Relaxed crystal structures

MgCdGe2P4 (I-4), relaxed in r2SCAN:
{"group": "I-4", "cell": {"a": 5.76, "c": 10.725}, "sites": [["Mg", "2a", 0, 0, 0], ["Cd", "2c", 0, 0.5, 0.25], ["Ge", "2b", 0, 0, 0.5], ["Ge", "2d", 0, 0.5, 0.75], ["P", "8g", 0.218, 0.2529, 0.6233]]}

Ag2CdGeTe4 (I-4), relaxed in r2SCAN:
{"group": "I-4", "cell": {"a": 6.429, "c": 12.503}, "sites": [["Ag", "2a", 0, 0, 0], ["Ag", "2c", 0, 0.5, 0.25], ["Cd", "2b", 0, 0, 0.5], ["Ge", "2d", 0, 0.5, 0.75], ["Te", "8g", 0.2328, 0.2589, 0.8697]]}

Ag2MgGeO4 (I-4), relaxed in r2SCAN:
{"group": "I-4", "cell": {"a": 5.054, "c": 8.599}, "sites": [["Ag", "2a", 0, 0, 0], ["Ag", "2c", 0, 0.5, 0.25], ["Mg", "2b", 0, 0, 0.5], ["Ge", "2d", 0, 0.5, 0.75], ["O", "8g", 0.1624, 0.2665, 0.6324]]}

Na2ZnGeSe4 (I-4), relaxed in r2SCAN:
{"group": "I-4", "cell": {"a": 6.686, "c": 9.431}, "sites": [["Na", "2a", 0, 0, 0], ["Na", "2c", 0, 0.5, 0.25], ["Zn", "2b", 0, 0, 0.5], ["Ge", "2d", 0, 0.5, 0.75], ["Se", "8g", 0.1884, 0.2642, 0.6195]]}

Li2ZnGeSe4 (I-4), relaxed in r2SCAN:
{"group": "I-4", "cell": {"a": 5.886, "c": 10.788}, "sites": [["Li", "2a", 0, 0, 0], ["Li", "2c", 0, 0.5, 0.25], ["Zn", "2b", 0, 0, 0.5], ["Ge", "2d", 0, 0.5, 0.75], ["Se", "8g", 0.2294, 0.2611, 0.6252]]}

Be2SnGeP4 (I-4), relaxed in r2SCAN:
{"group": "I-4", "cell": {"a": 5.298, "c": 10.646}, "sites": [["Be", "2a", 0, 0, 0], ["Be", "2c", 0, 0.5, 0.25], ["Sn", "2b", 0, 0, 0.5], ["Ge", "2d", 0, 0.5, 0.75], ["P", "8g", 0.2121, 0.235, 0.1302]]}

Be2GeSiN4 (I-4), relaxed in r2SCAN:
{"group": "I-4", "cell": {"a": 4.115, "c": 8.267}, "sites": [["Be", "2a", 0, 0, 0], ["Be", "2c", 0, 0.5, 0.25], ["Ge", "2b", 0, 0, 0.5], ["Si", "2d", 0, 0.5, 0.75], ["N", "8g", 0.2377, 0.2441, 0.8704]]}

ZnBeGe2N4 (I-4), relaxed in r2SCAN:
{"group": "I-4", "cell": {"a": 4.352, "c": 8.648}, "sites": [["Zn", "2a", 0, 0, 0], ["Be", "2c", 0, 0.5, 0.25], ["Ge", "2b", 0, 0, 0.5], ["Ge", "2d", 0, 0.5, 0.75], ["N", "8g", 0.2286, 0.2429, 0.3658]]}

Ag2HgGeTe4 (I-4), relaxed in r2SCAN:
{"group": "I-4", "cell": {"a": 6.424, "c": 12.538}, "sites": [["Ag", "2a", 0, 0, 0], ["Ag", "2c", 0, 0.5, 0.25], ["Hg", "2b", 0, 0, 0.5], ["Ge", "2d", 0, 0.5, 0.75], ["Te", "8g", 0.2327, 0.2578, 0.8694]]}
